Relaxed structures: P-6m2 LiPd(10-11) on Pmc21 AlGaN2(100) [wurtzite (11-20)]

6 cells of LiPd(10-11) on 3 of AlGaN2(100), with [2-1-1-3] along [001]; the film is strained by +3.6% and +1.3% in the plane and −2.7% along its normal. The learned potential PET-MAD placed the film on the substrate, for up to three pairs of terminations. DFT then relaxed up to 6 Å on each side of the interface, with the rest of the substrate held and the rest of the film rigid, and the same atoms of each slab alone.

The interface (36 Al, 36 Ga, 36 Li, 72 N and 36 Pd atoms), relaxed in r2SCAN+rVV10:
216
Lattice="5.0877 0 0 0 16.3052 0 0 0 43.2" pbc="T T F"
N 3.234 1.844 6.937
N 0.689 3.591 6.937
N 3.234 7.279 6.937
N 0.689 9.027 6.937
N 3.234 12.714 6.937
N 0.689 14.462 6.937
Al 4.994 1.993 7.149
Al 4.994 7.428 7.149
Al 4.994 12.863 7.149
Al 2.449 3.441 7.152
Al 2.449 8.876 7.152
Al 2.449 14.311 7.152
N 0.597 0.937 8.505
Ga 2.554 0.9 8.453
Ga 0.01 4.534 8.455
N 3.14 4.497 8.507
Ga 2.554 6.335 8.453
N 0.597 6.372 8.505
N 3.14 9.932 8.507
Ga 0.01 9.969 8.455
N 0.597 11.807 8.505
Ga 2.554 11.77 8.453
Ga 0.01 15.404 8.455
N 3.14 15.367 8.507
Al 0.003 1.819 10.096
N 3.195 1.841 10.071
N 0.65 3.593 10.071
Al 2.546 3.615 10.097
Al 0.003 7.254 10.096
N 3.195 7.277 10.071
N 0.65 9.028 10.071
Al 2.546 9.05 10.097
Al 0.003 12.689 10.096
N 3.195 12.712 10.071
N 0.65 14.463 10.071
Al 2.546 14.485 10.097
N 0.588 0.94 11.649
Ga 2.547 0.913 11.645
Ga 0.003 4.521 11.645
N 3.132 4.494 11.649
Ga 2.547 6.348 11.645
N 0.588 6.375 11.649
N 3.132 9.929 11.649
Ga 0.003 9.956 11.645
N 0.588 11.81 11.649
Ga 2.547 11.783 11.645
Ga 0.003 15.392 11.645
N 3.132 15.364 11.649
Al 0 1.816 13.214
N 3.199 1.854 13.214
N 0.655 3.581 13.214
Al 2.544 3.619 13.214
Al 0 7.251 13.214
N 3.199 7.289 13.214
N 0.655 9.017 13.214
Al 2.544 9.054 13.214
Al 0 12.687 13.214
N 3.199 12.724 13.214
N 0.655 14.452 13.214
Al 2.544 14.489 13.214
N 0.58 0.944 14.785
Ga 2.542 0.915 14.785
N 3.124 4.491 14.785
Ga 5.086 4.52 14.785
N 0.58 6.379 14.785
Ga 2.542 6.35 14.785
N 3.124 9.926 14.785
Ga 5.086 9.955 14.785
N 0.58 11.814 14.785
Ga 2.542 11.785 14.785
N 3.124 15.361 14.785
Ga 5.086 15.39 14.785
Al 0 1.816 16.355
N 3.199 1.854 16.355
N 0.655 3.581 16.355
Al 2.544 3.619 16.355
Al 0 7.251 16.355
N 3.199 7.289 16.355
N 0.655 9.017 16.355
Al 2.544 9.054 16.355
Al 0 12.687 16.355
N 3.199 12.724 16.355
N 0.655 14.452 16.355
Al 2.544 14.489 16.355
N 0.58 0.944 17.926
Ga 2.542 0.915 17.926
N 3.124 4.491 17.926
Ga 5.086 4.52 17.926
N 0.58 6.379 17.926
Ga 2.542 6.35 17.926
N 3.124 9.926 17.926
Ga 5.086 9.955 17.926
N 0.58 11.814 17.926
Ga 2.542 11.785 17.926
N 3.124 15.361 17.926
Ga 5.086 15.39 17.926
Al 5.086 1.814 19.5
N 3.196 1.856 19.491
N 0.647 3.586 19.499
Al 2.539 3.62 19.492
N 3.185 7.281 19.512
Al 5.079 7.26 19.495
N 0.647 9.028 19.506
Al 2.541 9.053 19.507
Al 0.003 12.685 19.495
N 3.201 12.716 19.486
N 0.656 14.45 19.489
Al 2.544 14.483 19.482
Ga 2.544 11.77 21.039
N 3.142 15.361 21.02
N 0.596 0.939 21.054
Ga 2.55 0.898 21.059
N 3.107 4.502 21.064
Ga 5.066 4.53 21.052
N 0.557 6.384 21.056
Ga 2.514 6.365 21.103
N 3.131 9.916 21.08
Ga 0.004 9.963 21.099
N 0.591 11.818 21.061
Ga 0.006 15.395 21.059
N 3.231 1.842 22.613
N 0.626 3.552 22.64
Al 2.514 3.571 22.594
Al 5.058 7.264 22.643
Al 0.014 12.723 22.637
N 3.226 12.742 22.59
N 0.685 14.467 22.629
Al 2.563 14.498 22.596
Al 0.027 1.777 22.661
N 3.161 7.283 22.719
N 0.675 9.014 22.663
Al 2.563 9.065 22.691
Ga 4.857 4.584 24.022
Ga 2.5 11.726 24.012
N 0.49 6.287 24.092
N 0.634 11.811 24.116
N 3.206 15.336 24.086
Ga 2.671 0.84 24.195
N 0.719 0.961 24.19
N 2.986 4.422 24.171
N 3.236 9.996 24.206
Ga 0.007 15.452 24.172
Ga 2.376 6.259 24.253
Ga 0.125 9.969 24.292
Li 1.699 3.079 25.191
Li 3.49 8.507 25.391
Li 2.575 14.409 25.667
Li 0.109 6.626 25.903
Li 1.101 0.772 26.097
Li 3.434 10.731 26.135
Pd 1.041 12.24 26.222
Pd 3.719 4.171 26.309
Pd 3.827 1.421 26.355
Pd 1.263 9.32 26.432
Pd 0.004 14.848 26.572
Pd 2.584 6.731 26.674
Li 1.389 4.843 27.793
Li 3.969 13.029 27.867
Li 2.274 2.303 28.031
Li 3.026 15.92 27.958
Li 0.505 7.751 28.118
Li 4.945 10.432 28.119
Pd 4.869 2.997 28.412
Pd 3.16 8.561 28.43
Pd 2.33 11.162 28.423
Pd 1.55 13.812 28.423
Pd 0.549 0.323 28.487
Pd 4.139 5.687 28.508
Li 2.188 6.67 29.947
Li 3.852 1.247 30.041
Li 3.064 3.976 30.042
Li 4.705 14.811 29.963
Li 1.377 9.39 30.075
Li 0.512 12.161 30.061
Pd 1.357 2.003 30.445
Pd 3.077 12.855 30.433
Pd 2.196 15.575 30.435
Pd 0.565 4.689 30.45
Pd 4.743 7.443 30.472
Pd 3.924 10.168 30.454
Li 0.418 0.244 32.079
Li 4.657 2.962 32.079
Li 3.809 5.68 32.079
Li 2.961 8.397 32.079
Li 2.114 11.115 32.079
Li 1.266 13.832 32.079
Pd 2.973 0.992 32.436
Pd 2.125 3.709 32.436
Pd 1.277 6.427 32.436
Pd 0.429 9.144 32.436
Pd 4.669 11.862 32.436
Pd 3.821 14.579 32.436
Li 1.218 1.972 34.115
Li 0.37 4.69 34.115
Li 4.61 7.407 34.115
Li 3.762 10.125 34.115
Li 2.914 12.842 34.115
Li 2.066 15.56 34.115
Pd 3.716 2.707 34.424
Pd 2.868 5.425 34.424
Pd 2.02 8.142 34.424
Pd 1.172 10.86 34.424
Pd 0.324 13.577 34.424
Pd 4.564 16.295 34.424
Li 2.857 0.999 36.296
Li 2.009 3.716 36.296
Li 1.161 6.434 36.296
Li 0.313 9.151 36.296
Li 4.553 11.869 36.296
Li 3.705 14.586 36.296
Pd 0.27 1.715 36.354
Pd 4.51 4.433 36.354
Pd 3.662 7.15 36.354
Pd 2.814 9.868 36.354
Pd 1.966 12.585 36.354
Pd 1.118 15.303 36.354

The strained slab of P-6m2 LiPd(10-11) alone (36 Li and 36 Pd atoms), relaxed in r2SCAN+rVV10:
72
Lattice="5.0877 0 0 0 16.3052 0 0 0 24" pbc="T T F"
Li 4.043 8.738 6.747
Li 3.196 11.458 6.749
Li 2.344 14.175 6.75
Li 1.493 0.585 6.75
Li 0.646 3.3 6.751
Li 4.889 6.018 6.75
Pd 4.079 1.29 7.394
Pd 3.232 4.008 7.394
Pd 2.387 6.726 7.393
Pd 1.541 9.444 7.392
Pd 0.692 12.161 7.393
Pd 4.929 14.877 7.394
Li 2.267 2.257 8.894
Li 1.42 4.975 8.894
Li 0.573 7.693 8.892
Li 4.812 10.409 8.892
Li 3.965 13.127 8.894
Li 3.116 15.845 8.895
Pd 0.654 0.302 9.303
Pd 4.894 3.02 9.303
Pd 4.047 5.738 9.303
Pd 3.199 8.455 9.302
Pd 2.352 11.173 9.303
Pd 1.503 13.89 9.303
Li 3.917 1.262 10.882
Li 3.07 3.979 10.881
Li 2.222 6.697 10.881
Li 1.374 9.415 10.881
Li 0.526 12.132 10.881
Li 4.766 14.85 10.882
Pd 1.398 2.012 11.31
Pd 0.55 4.729 11.31
Pd 4.79 7.447 11.31
Pd 3.942 10.165 11.31
Pd 3.094 12.882 11.31
Pd 2.246 15.6 11.31
Li 0.453 0.26 12.926
Li 4.693 2.978 12.926
Li 3.845 5.695 12.926
Li 2.997 8.413 12.926
Li 2.149 11.13 12.926
Li 1.301 13.848 12.926
Pd 3.009 1.007 13.283
Pd 2.16 3.725 13.283
Pd 1.313 6.442 13.283
Pd 0.465 9.16 13.283
Pd 4.704 11.877 13.283
Pd 3.856 14.595 13.283
Li 1.254 1.988 14.962
Li 0.406 4.705 14.962
Li 4.646 7.423 14.962
Li 3.798 10.14 14.962
Li 2.95 12.858 14.962
Li 2.102 15.575 14.962
Pd 4.599 0.005 15.271
Pd 3.752 2.723 15.271
Pd 2.904 5.44 15.271
Pd 2.056 8.158 15.271
Pd 1.208 10.876 15.271
Pd 0.36 13.593 15.271
Li 2.893 1.014 17.143
Li 2.045 3.732 17.143
Li 1.197 6.449 17.143
Li 0.349 9.167 17.143
Li 4.589 11.884 17.143
Li 3.741 14.602 17.143
Pd 0.305 1.731 17.201
Pd 4.545 4.449 17.201
Pd 3.697 7.166 17.201
Pd 2.849 9.884 17.201
Pd 2.001 12.601 17.201
Pd 1.153 15.319 17.201

The interface (36 Al, 36 Ga, 36 Li, 72 N and 36 Pd atoms), relaxed in r2SCAN+rVV10:
216
Lattice="5.0877 0 0 0 16.3052 0 0 0 43.2" pbc="T T F"
N 0.616 0.947 6.947
N 3.158 4.485 6.947
N 0.616 6.382 6.947
N 3.158 9.92 6.947
N 0.616 11.817 6.947
N 3.158 15.355 6.947
Ga 2.424 0.736 7.126
Ga 4.968 4.695 7.126
Ga 2.424 6.171 7.126
Ga 4.968 10.13 7.126
Ga 2.424 11.606 7.126
Ga 4.968 15.565 7.126
Al 0.004 1.836 8.454
N 3.204 1.845 8.479
N 0.656 3.588 8.48
Al 2.545 3.597 8.453
Al 0.004 7.271 8.454
N 3.204 7.28 8.479
N 0.656 9.024 8.48
Al 2.545 9.032 8.453
Al 0.004 12.706 8.454
N 3.204 12.715 8.479
N 0.656 14.459 8.48
Al 2.545 14.467 8.453
Ga 2.541 0.906 10.08
N 0.579 0.953 10.056
N 3.122 4.481 10.055
Ga 5.083 4.528 10.08
Ga 2.541 6.341 10.08
N 0.579 6.388 10.056
N 3.122 9.916 10.055
Ga 5.083 9.963 10.08
N 0.579 11.823 10.056
Ga 2.541 11.777 10.08
N 3.122 15.351 10.055
Ga 5.083 15.398 10.08
N 3.194 1.85 11.629
Al 5.086 1.818 11.631
N 0.649 3.585 11.63
Al 2.541 3.617 11.631
N 3.194 7.285 11.629
Al 5.086 7.253 11.631
N 0.649 9.02 11.63
Al 2.541 9.052 11.631
N 3.194 12.72 11.629
Al 5.086 12.688 11.631
N 0.649 14.455 11.63
Al 2.541 14.487 11.631
N 0.58 0.944 13.199
Ga 2.542 0.915 13.199
N 3.124 4.491 13.199
Ga 5.086 4.52 13.199
N 0.58 6.379 13.199
Ga 2.542 6.35 13.199
N 3.124 9.926 13.199
Ga 5.086 9.955 13.199
N 0.58 11.814 13.199
Ga 2.542 11.785 13.199
N 3.124 15.361 13.199
Ga 5.086 15.39 13.199
Al 0 1.816 14.769
N 3.199 1.854 14.769
N 0.655 3.581 14.769
Al 2.544 3.619 14.769
Al 0 7.251 14.769
N 3.199 7.289 14.769
N 0.655 9.017 14.769
Al 2.544 9.054 14.769
Al 0 12.687 14.769
N 3.199 12.724 14.769
N 0.655 14.452 14.769
Al 2.544 14.489 14.769
N 0.58 0.944 16.34
Ga 2.542 0.915 16.34
N 3.124 4.491 16.34
Ga 5.086 4.52 16.34
N 0.58 6.379 16.34
Ga 2.542 6.35 16.34
N 3.124 9.926 16.34
Ga 5.086 9.955 16.34
N 0.58 11.814 16.34
Ga 2.542 11.785 16.34
N 3.124 15.361 16.34
Ga 5.086 15.39 16.34
Al 0 1.816 17.911
N 3.199 1.854 17.911
N 0.655 3.581 17.911
Al 2.544 3.619 17.911
Al 0 7.251 17.911
N 3.199 7.289 17.911
N 0.655 9.017 17.911
Al 2.544 9.054 17.911
Al 0 12.687 17.911
N 3.199 12.724 17.911
N 0.655 14.452 17.911
Al 2.544 14.489 17.911
N 0.581 0.941 19.482
Ga 2.538 0.913 19.472
N 3.118 4.493 19.487
Ga 5.077 4.525 19.475
N 0.58 6.38 19.483
Ga 2.539 6.35 19.486
N 3.132 9.927 19.483
Ga 0.001 9.958 19.469
N 0.588 11.81 19.479
Ga 2.545 11.783 19.475
N 3.129 15.366 19.478
Ga 5.087 15.388 19.482
Al 5.072 1.827 21.032
N 3.179 1.854 21.048
N 0.627 3.595 21.044
N 0.659 9.024 21.04
Al 2.552 9.039 21.041
Al 0.008 12.697 21.042
N 3.207 12.71 21.036
N 0.666 14.461 21.047
Al 2.555 14.476 21.044
Al 2.518 3.628 21.063
N 3.195 7.274 21.06
Al 5.086 7.252 21.057
N 0.554 0.933 22.63
Ga 2.514 0.881 22.583
Ga 5.05 4.557 22.626
N 0.594 6.395 22.632
N 3.131 9.921 22.64
Ga 0.005 9.988 22.577
N 0.603 11.83 22.623
Ga 2.553 11.778 22.623
N 3.164 15.359 22.607
N 3.092 4.485 22.655
Ga 2.551 6.336 22.675
Ga 0.028 15.38 22.651
Al 4.88 1.949 24.006
N 0.573 3.561 24.114
Al 2.424 8.899 24.06
N 3.27 12.663 24.14
Al 0.014 12.825 24.13
N 3.067 1.835 24.158
Al 2.397 3.576 24.19
Al 0.012 7.312 24.186
N 3.25 7.29 24.184
N 0.609 9.082 24.164
Al 2.649 14.406 24.159
N 0.789 14.502 24.177
Li 4.401 10.33 25.095
Li 1.896 0.537 25.206
Li 0.001 4.328 25.745
Li 2.461 12.07 25.804
Li 3.493 6.663 26.01
Li 0.969 14.645 26.107
Pd 1.35 9.699 26.242
Pd 3.743 1.682 26.313
Pd 1.163 6.802 26.411
Pd 3.693 15.181 26.367
Pd 2.543 4.295 26.58
Pd 5.04 12.329 26.601
Li 1.279 2.408 27.671
Li 3.881 10.501 27.871
Li 4.779 7.96 28.002
Li 2.958 13.435 28.032
Li 2.211 16.157 28.049
Li 0.425 5.224 28.112
Pd 4.819 0.49 28.426
Pd 1.519 11.3 28.443
Pd 4.027 3.195 28.502
Pd 3.072 5.983 28.524
Pd 2.284 8.595 28.456
Pd 0.484 14.13 28.514
Li 2.979 1.479 30.048
Li 2.089 4.128 29.988
Li 4.637 12.286 29.98
Li 1.252 6.879 30.076
Li 0.459 9.613 30.063
Li 3.784 15.05 30.073
Pd 0.471 2.17 30.456
Pd 4.67 4.904 30.506
Pd 3.85 7.64 30.484
Pd 3.017 10.325 30.456
Pd 2.12 13.052 30.469
Pd 1.29 15.795 30.473
Li 4.582 0.436 32.101
Li 3.734 3.154 32.101
Li 2.886 5.871 32.101
Li 2.038 8.589 32.101
Li 1.19 11.306 32.101
Li 0.343 14.024 32.101
Pd 2.05 1.183 32.458
Pd 1.202 3.901 32.458
Pd 0.354 6.618 32.458
Pd 4.594 9.336 32.458
Pd 3.746 12.053 32.458
Pd 2.898 14.771 32.458
Li 0.295 2.164 34.137
Li 4.535 4.881 34.137
Li 3.687 7.599 34.137
Li 2.839 10.316 34.137
Li 1.991 13.034 34.137
Li 1.143 15.751 34.137
Pd 3.641 0.181 34.447
Pd 2.793 2.899 34.447
Pd 1.945 5.616 34.447
Pd 1.097 8.334 34.447
Pd 0.249 11.051 34.447
Pd 4.489 13.769 34.447
Li 1.934 1.19 36.318
Li 1.086 3.908 36.318
Li 0.238 6.625 36.318
Li 4.478 9.343 36.318
Li 3.63 12.06 36.318
Li 2.782 14.778 36.318
Pd 4.435 1.907 36.376
Pd 3.587 4.624 36.376
Pd 2.739 7.342 36.376
Pd 1.891 10.059 36.376
Pd 1.043 12.777 36.376
Pd 0.195 15.494 36.376
